Relaxed structures: P21 Te2O5(001) on F-43m InP(110)

4 cells of Te2O5(001) on 4 of InP(110), with [1-10] along [1-1-2]; the film is strained by +1.6% and −4.1% in the plane and −0.8% along its normal. The learned potential PET-MAD placed the film on the substrate, for up to three pairs of terminations. DFT then relaxed up to 6 Å on each side of the interface, with the rest of the substrate held and the rest of the film rigid, and the same atoms of each slab alone.

The interface (44 In, 120 O, 44 P and 48 Te atoms), relaxed in r2SCAN+rVV10:
256
Lattice="4.162 5.886 0 -12.4861 5.886 0 0 0 60.48" pbc="T T F"
P -6.245 4.235 7.484
P -2.083 4.235 7.484
P 2.079 4.235 7.484
P -6.245 10.121 7.484
In -8.327 5.468 8.145
In -4.165 5.468 8.145
In -0.003 5.468 8.145
In -8.327 11.354 8.145
In -2.079 2.93 9.704
In -10.403 8.816 9.704
In -6.24 8.816 9.704
In -2.079 8.816 9.704
P 0.002 1.466 9.804
P -8.322 7.352 9.804
P -4.16 7.352 9.804
P 0.002 7.352 9.804
P -6.242 4.383 11.838
P -2.08 4.383 11.838
P 2.082 4.383 11.838
P -6.242 10.269 11.838
In -8.322 5.865 11.898
In -4.16 5.865 11.898
In 0.002 5.865 11.898
In -8.322 11.752 11.898
P 0 1.472 13.944
In -6.243 2.943 13.944
In -2.081 2.943 13.944
In 2.081 2.943 13.944
P -8.324 7.357 13.944
P -4.162 7.357 13.944
P 0 7.357 13.944
In -6.243 8.829 13.944
In 0 0 16.025
P -6.243 4.415 16.025
P -2.081 4.415 16.025
P 2.081 4.415 16.025
In -8.324 5.886 16.025
In -4.162 5.886 16.025
In 0 5.886 16.025
P -6.243 10.301 16.025
P 0 1.472 18.106
In -6.243 2.943 18.106
In -2.081 2.943 18.106
In 2.081 2.943 18.106
P -8.324 7.357 18.106
P -4.162 7.357 18.106
P 0 7.357 18.106
In -6.243 8.829 18.106
In 0 0 20.187
P -6.243 4.415 20.187
P -2.081 4.415 20.187
P 2.081 4.415 20.187
In -8.324 5.886 20.187
In -4.162 5.886 20.187
In 0 5.886 20.187
P -6.243 10.301 20.187
P 0 1.472 22.268
In -6.243 2.943 22.268
In -2.081 2.943 22.268
In 2.081 2.943 22.268
P -8.324 7.357 22.268
P -4.162 7.357 22.268
P 0 7.357 22.268
In -6.243 8.829 22.268
In -0.066 5.796 24.267
In 4.124 5.839 24.309
In -4.239 5.858 24.335
P -6.314 4.355 24.419
P -2.176 4.364 24.363
P 2.044 4.364 24.372
In -8.378 5.87 24.365
P -6.279 10.241 24.399
P -0.084 1.486 26.32
In -2.237 2.814 26.415
P -0.118 7.186 26.355
In 1.992 2.969 26.539
P -8.429 7.324 26.484
P -4.282 7.261 26.503
In -2.16 8.672 26.477
In -6.349 8.803 26.541
In -4.117 5.405 28.236
In -0.219 5.451 28.216
In 3.907 5.813 28.273
In -8.521 5.734 28.48
P -6.393 4.238 28.642
P -6.488 10.284 28.617
P -2.191 3.903 28.701
P 1.949 4.252 28.73
O -1.045 6.756 29.627
O 0.011 1.13 29.991
O -6.474 3.477 30.013
O -8.291 6.84 30.378
Te -7.911 8.807 30.545
Te 0.009 2.688 30.939
O -6.175 8.16 30.94
Te -0.81 7.778 31.123
Te -6.418 6.047 31.358
O 0.486 6.558 32.026
O 1.508 2.201 32.087
O -2.156 6.737 32.09
O -1.227 1.972 32.248
O -4.776 5.307 32.263
O -7.532 4.792 32.417
O -8.272 9.183 32.426
O 2.181 4.941 33.037
O -3.062 3.576 33.073
O -0.453 4.28 33.07
O -11.895 5.716 33.132
O -6.75 7.003 33.089
O -4.093 7.987 33.144
O -5.63 2.962 33.207
O -9.331 6.354 33.158
Te 0.627 5.776 33.736
Te -10.867 7.221 33.794
Te -5.664 8.946 33.802
Te -1.516 2.861 33.936
Te -4.549 4.419 33.904
Te -2.534 7.342 33.916
Te -8.784 10.19 34.015
Te -7.797 5.704 34.113
O -2.521 1.334 34.532
O -3.428 5.777 34.629
O -0.921 6.528 34.578
O -9.861 8.669 34.581
O 0.079 2.08 34.659
O -6.111 5.062 34.83
O -8.697 4.255 34.9
O -7.316 9.417 34.919
O 0.76 4.841 35.413
O -5.535 7.787 35.357
O -4.367 3.372 35.484
O -10.681 6.283 35.451
O -1.719 3.696 35.593
O 3.393 5.261 35.605
O -2.706 8.114 35.613
O -8.01 6.695 35.657
Te -5.76 3.454 36.821
Te -0.558 4.925 36.821
Te -12.003 6.397 36.821
Te -6.801 7.868 36.821
O 0.124 3.359 37.641
O -6.119 6.301 37.641
O -0.917 7.773 37.641
O -7.16 10.716 37.641
O -4.145 4.426 37.783
O 1.058 5.898 37.783
O -10.388 7.369 37.783
O -5.185 8.841 37.783
Te -3.244 1.722 38.562
Te 1.959 3.194 38.562
Te -9.487 4.665 38.562
Te -4.284 6.137 38.562
O -1.668 1.242 39.785
O -7.911 4.185 39.785
O -2.708 5.657 39.785
O -8.951 8.6 39.785
O 0.919 2.414 39.971
O -5.324 5.357 39.971
O -0.122 6.829 39.971
O -6.365 9.771 39.971
O -0.97 3.996 40.702
O -7.213 6.939 40.702
O -2.011 8.41 40.702
O -8.254 11.353 40.702
O -3.569 3.279 40.763
O 1.634 4.75 40.763
O -9.812 6.222 40.763
O -4.609 7.693 40.763
Te -2.518 4.804 41.421
Te 2.684 6.276 41.421
Te -8.761 7.747 41.421
Te -3.559 9.219 41.421
Te 0.566 3.341 41.602
Te -5.677 6.284 41.602
Te -0.474 7.755 41.602
Te -6.718 10.698 41.602
O -0.408 1.804 42.22
O -6.651 4.747 42.22
O -1.449 6.219 42.22
O -7.692 9.162 42.22
O -4.069 5.512 42.352
O 1.133 6.984 42.352
O -10.312 8.455 42.352
O -5.11 9.927 42.352
O -2.34 3.813 43.062
O 2.862 5.285 43.062
O -8.583 6.756 43.062
O -3.381 8.227 43.062
O -4.916 2.779 43.213
O 0.287 4.251 43.213
O -11.159 5.722 43.213
O -5.956 7.194 43.213
Te -3.756 4.02 44.385
Te 1.446 5.492 44.385
Te -9.999 6.963 44.385
Te -4.797 8.435 44.385
O -3.075 2.454 45.204
O 2.128 3.925 45.204
O -9.318 5.397 45.204
O -4.115 6.868 45.204
O -1.101 0.578 45.346
O -7.344 3.521 45.346
O -2.141 4.993 45.346
O -8.384 7.936 45.346
Te -1.24 2.289 46.125
Te -7.483 5.232 46.125
Te -2.28 6.703 46.125
Te -8.524 9.646 46.125
O 0.336 1.809 47.349
O -5.907 4.752 47.349
O -0.704 6.223 47.349
O -6.947 9.166 47.349
O -2.314 1.515 47.529
O -8.557 4.458 47.529
O -3.355 5.929 47.529
O -9.598 8.872 47.529
O -4.16 3.133 48.291
O 1.043 4.604 48.291
O -10.403 6.076 48.291
O -5.2 7.547 48.291
O -1.562 3.862 48.36
O 3.641 5.334 48.36
O -7.805 6.806 48.36
O -2.603 8.277 48.36
Te 0.516 0.986 49.029
Te -5.727 3.929 49.029
Te -0.524 5.401 49.029
Te -6.767 8.344 49.029
Te -2.626 2.433 49.184
Te 2.576 3.905 49.184
Te -8.869 5.377 49.184
Te -3.667 6.848 49.184
O 1.584 2.399 49.841
O -4.659 5.342 49.841
O 0.543 6.814 49.841
O -5.7 9.757 49.841
O -1.035 1.673 49.959
O -7.278 4.615 49.959
O -2.075 6.087 49.959
O -8.318 9.03 49.959
O -5.465 2.972 50.689
O -0.262 4.444 50.689
O -11.708 5.915 50.689
O -6.505 7.387 50.689
O -2.877 3.299 50.861
O 2.325 4.771 50.861
O -9.12 6.242 50.861
O -3.918 7.713 50.861
Te -1.62 4.221 52.071
Te 3.583 5.693 52.071
Te -7.863 7.164 52.071
Te -2.66 8.636 52.071
O -0.823 2.842 52.902
O -7.066 5.785 52.902
O -1.864 7.257 52.902
O -8.107 10.2 52.902

The strained slab of P21 Te2O5(001) alone (120 O and 48 Te atoms), relaxed in r2SCAN+rVV10:
168
Lattice="4.162 5.886 0 -12.4861 5.886 0 0 0 36" pbc="T T F"
O -0.308 0.518 6.636
O -6.551 3.46 6.636
O -1.349 4.931 6.637
O -7.591 7.875 6.636
Te -0.286 2.116 7.433
Te -6.529 5.058 7.433
Te -1.327 6.53 7.433
Te -7.569 9.473 7.433
O 1.181 1.94 8.71
O -5.062 4.883 8.71
O 0.141 6.355 8.71
O -6.103 9.298 8.71
O -1.53 1.63 8.837
O -7.772 4.574 8.837
O -2.571 6.045 8.837
O -8.813 8.989 8.837
O -3.326 3.235 9.63
O 1.876 4.707 9.63
O -9.569 6.178 9.629
O -4.367 7.65 9.63
O -0.723 3.977 9.681
O -6.965 6.919 9.68
O -1.763 8.391 9.68
O -8.006 11.334 9.68
Te -4.876 3.998 10.371
Te 0.326 5.47 10.371
Te -11.12 6.941 10.37
Te -5.917 8.413 10.371
Te -1.783 2.545 10.5
Te -8.027 5.488 10.5
Te -2.824 6.96 10.5
Te -9.067 9.903 10.5
O -3.843 5.441 11.15
O -10.086 8.384 11.15
O 1.36 6.912 11.15
O -4.883 9.855 11.15
O -0.189 1.758 11.252
O -6.432 4.701 11.252
O -1.23 6.173 11.252
O -7.473 9.116 11.252
O -4.695 3.029 12.014
O 0.507 4.501 12.014
O -10.939 5.972 12.014
O -5.737 7.443 12.013
O -2.005 3.377 12.164
O 3.198 4.849 12.165
O -8.247 6.32 12.164
O -3.046 7.792 12.165
Te -6.046 3.098 13.383
Te -0.844 4.57 13.383
Te -12.289 6.041 13.383
Te -7.087 7.513 13.383
O -0.162 3.003 14.203
O -6.405 5.946 14.203
O -1.203 7.418 14.203
O -7.446 10.361 14.203
O -4.431 4.071 14.345
O 0.772 5.542 14.345
O -10.674 7.014 14.345
O -5.471 8.485 14.345
Te 1.673 2.838 15.124
Te -4.57 5.781 15.124
Te 0.633 7.253 15.124
Te -5.611 10.196 15.124
O -2.994 5.301 16.347
O 2.209 6.773 16.347
O -9.237 8.244 16.347
O -4.034 9.716 16.347
O 0.633 2.059 16.533
O -5.61 5.002 16.533
O -0.407 6.473 16.533
O -6.65 9.416 16.533
O -3.855 2.923 17.325
O -1.256 3.64 17.264
O 1.348 4.395 17.325
O -10.098 5.866 17.325
O -7.499 6.583 17.264
O -4.895 7.338 17.325
O -2.296 8.055 17.264
O -8.54 10.998 17.264
Te -2.804 4.449 17.983
Te 2.399 5.92 17.983
Te -9.047 7.392 17.983
Te -3.844 8.863 17.983
Te 0.28 2.985 18.164
Te -5.963 5.928 18.164
Te -0.76 7.4 18.164
Te -7.003 10.343 18.164
O -0.694 1.449 18.782
O -6.937 4.392 18.782
O -1.734 5.863 18.782
O -7.978 8.806 18.782
O -4.355 5.157 18.914
O 0.848 6.628 18.914
O -10.598 8.1 18.914
O -5.395 9.571 18.914
O -2.626 3.458 19.624
O 2.576 4.929 19.624
O -8.869 6.401 19.624
O -3.667 7.872 19.624
O 0.001 3.895 19.775
O -6.242 6.838 19.775
O -1.04 8.31 19.775
O -7.283 11.253 19.775
Te -4.042 3.665 20.947
Te 1.16 5.136 20.947
Te -10.285 6.608 20.947
Te -5.083 8.079 20.947
O -3.361 2.098 21.767
O 1.842 3.57 21.767
O -9.604 5.041 21.767
O -4.401 6.513 21.767
O -2.427 4.638 21.908
O 2.776 6.109 21.908
O -8.67 7.581 21.908
O -3.467 9.052 21.908
Te -1.526 1.933 22.687
Te -7.769 4.876 22.687
Te -2.566 6.348 22.687
Te -8.809 9.291 22.687
O 0.05 1.453 23.911
O -6.193 4.396 23.911
O -0.99 5.868 23.911
O -7.233 8.811 23.911
O -3.641 5.574 24.091
O 1.562 7.045 24.091
O -9.884 8.517 24.091
O -4.681 9.988 24.091
O -4.445 2.777 24.853
O -1.848 3.507 24.923
O 0.757 4.249 24.853
O 3.355 4.979 24.923
O -10.688 5.72 24.853
O -8.091 6.45 24.923
O -5.486 7.192 24.853
O -2.888 7.922 24.923
Te 0.23 0.631 25.591
Te -6.013 3.574 25.591
Te -0.81 5.045 25.591
Te -7.053 7.988 25.591
Te -2.912 2.078 25.746
Te 2.291 3.55 25.746
Te -9.155 5.021 25.746
Te -3.953 6.493 25.746
O 1.298 2.044 26.403
O -4.945 4.987 26.403
O 0.258 6.458 26.403
O -5.985 9.401 26.403
O -1.321 1.317 26.521
O -7.564 4.26 26.521
O -2.361 5.732 26.521
O -8.604 8.675 26.521
O -0.548 4.088 27.251
O -6.791 7.031 27.251
O -1.589 8.503 27.251
O -7.832 11.446 27.251
O -3.163 2.943 27.424
O 2.04 4.415 27.424
O -9.406 5.886 27.424
O -4.203 7.358 27.424
Te -1.906 3.866 28.633
Te 3.297 5.337 28.633
Te -8.149 6.809 28.633
Te -2.946 8.28 28.633
O -1.109 2.487 29.464
O -7.352 5.43 29.464
O -2.149 6.901 29.464
O -8.393 9.844 29.464
